Relaxed surfaces of Pd6In2B (Fm-3m)

Miller indices refer to the conventional cell with roughly a = 8.2 Å. A slab's termination, or an adsorbate's site, needn't be the most stable one. Unless it was free, the lattice is the bulk crystal's, which may come from another functional.

A (111) slab (2 B, 4 In and 12 Pd atoms), relaxed in RPBE:
18
Lattice="5.8804 0 0 -2.9402 5.0926 0 0 0 21.5757" pbc="T T F"
In 0 0 7.064
Pd 2.94 0.034 7.209
Pd 1.5 2.529 7.209
Pd 4.381 2.529 7.209
B 0 3.395 8.361
Pd 0 1.677 9.62
In 2.94 1.698 9.568
Pd -1.488 4.254 9.62
Pd 1.488 4.254 9.62
Pd 1.452 0.839 11.956
Pd 4.428 0.839 11.956
In 0 3.395 12.007
Pd 2.94 3.415 11.956
B 2.94 1.698 13.214
Pd -1.441 2.563 14.367
Pd 1.441 2.563 14.367
Pd 0 5.059 14.367
In 0 0 14.512

A (111) slab with H added as an adsorbate (6 B, 1 H, 12 In and 36 Pd atoms), relaxed in RPBE with the first 27 atoms held:
55
Lattice="0 10.1851 0 -8.8206 5.0926 0 0 0 21.5757" pbc="T T F"
In 0 0 5.814
In -2.94 5.093 5.814
In -5.88 10.185 5.814
Pd -4.381 2.529 5.959
Pd -1.5 2.529 5.959
Pd -5.88 5.127 5.959
Pd 0 5.127 5.959
Pd -7.321 7.622 5.959
Pd -4.44 7.622 5.959
Pd -1.441 7.622 5.959
Pd -2.94 10.219 5.959
Pd -7.38 12.714 5.959
B -5.88 3.395 7.111
B 0 3.395 7.111
B -2.94 8.488 7.111
In -2.94 1.698 8.318
In -5.88 6.79 8.318
In 0 6.79 8.318
Pd 0 1.677 8.37
Pd -7.368 4.254 8.37
Pd -4.393 4.254 8.37
Pd -1.488 4.254 8.37
Pd -2.94 6.77 8.37
Pd -7.333 9.347 8.37
Pd -4.428 9.347 8.37
Pd -1.452 9.347 8.37
Pd -5.88 11.862 8.37
Pd -1.449 0.846 10.716
Pd -2.932 3.415 10.716
In 0 3.395 10.731
Pd -7.372 5.939 10.716
Pd -4.403 5.937 10.698
Pd -1.483 5.924 10.716
Pd -5.889 8.507 10.716
Pd 0 8.496 10.698
Pd -7.338 11.017 10.716
Pd -4.417 11.03 10.698
In -5.88 3.395 10.765
In -2.94 8.488 10.765
B -5.87 6.784 11.98
B 0 6.802 11.98
B -2.95 11.877 11.98
Pd -4.431 2.585 13.131
Pd -1.421 2.575 13.127
Pd 0 5.035 13.127
Pd -5.904 5.056 13.131
Pd -1.514 7.637 13.131
Pd -7.4 7.667 13.127
Pd -4.39 7.677 13.131
Pd -2.917 10.148 13.131
Pd -7.307 12.73 13.131
In -2.975 5.112 13.247
In 0 10.145 13.247
In -5.846 10.205 13.247
H 0 3.395 14.099

A (111) slab with H added as an adsorbate (6 B, 1 H, 12 In and 36 Pd atoms), relaxed in RPBE with the first 27 atoms held:
55
Lattice="0 10.1851 0 -8.8206 5.0926 0 0 0 21.5757" pbc="T T F"
In 0 0 5.814
In -2.94 5.093 5.814
In -5.88 10.185 5.814
Pd -4.381 2.529 5.959
Pd -1.5 2.529 5.959
Pd -5.88 5.127 5.959
Pd 0 5.127 5.959
Pd -7.321 7.622 5.959
Pd -4.44 7.622 5.959
Pd -1.441 7.622 5.959
Pd -2.94 10.219 5.959
Pd -7.38 12.714 5.959
B -5.88 3.395 7.111
B 0 3.395 7.111
B -2.94 8.488 7.111
In -2.94 1.698 8.318
In -5.88 6.79 8.318
In 0 6.79 8.318
Pd 0 1.677 8.37
Pd -7.368 4.254 8.37
Pd -4.393 4.254 8.37
Pd -1.488 4.254 8.37
Pd -2.94 6.77 8.37
Pd -7.333 9.347 8.37
Pd -4.428 9.347 8.37
Pd -1.452 9.347 8.37
Pd -5.88 11.862 8.37
Pd -1.459 0.843 10.709
Pd -2.94 3.407 10.709
Pd -7.367 5.929 10.701
Pd -4.392 5.933 10.701
Pd -1.489 5.933 10.701
Pd -5.883 8.508 10.701
Pd -7.334 11.022 10.701
Pd -4.421 11.028 10.709
Pd -8.818 13.6 10.701
In -5.854 3.38 10.784
In -0.026 3.38 10.784
In -2.94 8.518 10.784
B -2.94 1.698 11.957
B -5.88 6.79 11.968
B 0 6.79 11.968
Pd -5.851 5.041 13.103
Pd -0.03 5.041 13.103
Pd -7.409 7.639 13.103
Pd -4.381 7.69 13.103
Pd -1.5 7.69 13.103
Pd -7.291 12.731 13.103
Pd -4.372 2.524 13.273
Pd -1.508 2.524 13.273
In -8.802 5.082 13.265
In -2.94 5.114 13.265
In -5.899 10.174 13.265
Pd -2.94 10.229 13.273
H -2.94 1.698 14.243

A (111) slab with S added as an adsorbate (6 B, 12 In, 36 Pd and 1 S atoms), relaxed in RPBE with the first 27 atoms held:
55
Lattice="0 10.1851 0 -8.8206 5.0926 0 0 0 21.5757" pbc="T T F"
In 0 0 5.814
In -2.94 5.093 5.814
In -5.88 10.185 5.814
Pd -4.381 2.529 5.959
Pd -1.5 2.529 5.959
Pd -5.88 5.127 5.959
Pd 0 5.127 5.959
Pd -7.321 7.622 5.959
Pd -4.44 7.622 5.959
Pd -1.441 7.622 5.959
Pd -2.94 10.219 5.959
Pd -7.38 12.714 5.959
B -5.88 3.395 7.111
B 0 3.395 7.111
B -2.94 8.488 7.111
In -2.94 1.698 8.318
In -5.88 6.79 8.318
In 0 6.79 8.318
Pd 0 1.677 8.37
Pd -7.368 4.254 8.37
Pd -4.393 4.254 8.37
Pd -1.488 4.254 8.37
Pd -2.94 6.77 8.37
Pd -7.333 9.347 8.37
Pd -4.428 9.347 8.37
Pd -1.452 9.347 8.37
Pd -5.88 11.862 8.37
Pd -1.451 0.838 10.699
Pd -2.947 3.404 10.713
Pd -7.355 5.931 10.713
Pd -4.406 5.931 10.713
Pd -1.489 5.93 10.699
Pd -5.88 8.51 10.699
Pd -7.339 11.035 10.713
Pd -4.422 11.035 10.713
Pd -8.813 13.589 10.713
In -5.88 3.395 10.751
In 0 3.395 10.773
In -2.94 8.488 10.773
B -2.918 1.684 11.976
B -5.88 6.816 11.976
B -0.023 6.777 11.976
Pd -4.443 2.565 13.134
Pd -1.449 2.581 13.133
Pd -5.88 5.055 13.134
Pd -7.391 7.64 13.133
Pd -4.37 7.64 13.133
Pd -1.492 7.673 13.133
Pd -8.801 10.149 13.133
Pd -2.959 10.149 13.133
Pd -7.318 12.75 13.134
In -0.042 0.025 13.223
In -2.898 5.117 13.223
In -5.88 10.136 13.223
S -5.88 3.395 14.902

A (111) slab with S added as an adsorbate (6 B, 12 In, 36 Pd and 1 S atoms), relaxed in RPBE with the first 27 atoms held:
55
Lattice="0 10.1851 0 -8.8206 5.0926 0 0 0 21.5757" pbc="T T F"
In 0 0 5.814
In -2.94 5.093 5.814
In -5.88 10.185 5.814
Pd -4.381 2.529 5.959
Pd -1.5 2.529 5.959
Pd -5.88 5.127 5.959
Pd 0 5.127 5.959
Pd -7.321 7.622 5.959
Pd -4.44 7.622 5.959
Pd -1.441 7.622 5.959
Pd -2.94 10.219 5.959
Pd -7.38 12.714 5.959
B -5.88 3.395 7.111
B 0 3.395 7.111
B -2.94 8.488 7.111
In -2.94 1.698 8.318
In -5.88 6.79 8.318
In 0 6.79 8.318
Pd 0 1.677 8.37
Pd -7.368 4.254 8.37
Pd -4.393 4.254 8.37
Pd -1.488 4.254 8.37
Pd -2.94 6.77 8.37
Pd -7.333 9.347 8.37
Pd -4.428 9.347 8.37
Pd -1.452 9.347 8.37
Pd -5.88 11.862 8.37
Pd -2.949 3.401 10.692
Pd -7.384 5.922 10.716
Pd -4.398 5.936 10.696
Pd -1.519 5.948 10.724
Pd -5.879 8.501 10.696
Pd -0.016 8.511 10.72
Pd -7.349 11.023 10.692
Pd -4.429 10.988 10.724
Pd -1.458 11.009 10.72
In -0.005 3.386 10.758
In -2.933 8.492 10.758
In -5.89 13.58 10.758
B -5.898 6.78 11.954
B -0.011 6.776 11.956
B -2.958 11.88 11.956
Pd -1.442 2.542 13.098
Pd -0.016 5.044 13.118
Pd -5.861 5.053 13.115
Pd -4.408 7.64 13.104
Pd -7.375 7.676 13.115
Pd -4.46 12.742 13.118
Pd -7.34 12.758 13.098
In -2.963 5.033 13.238
Pd -1.551 7.546 13.151
In -5.943 10.195 13.238
Pd -3.061 10.162 13.151
In -8.692 5.167 13.42
S -1.725 9.189 14.883
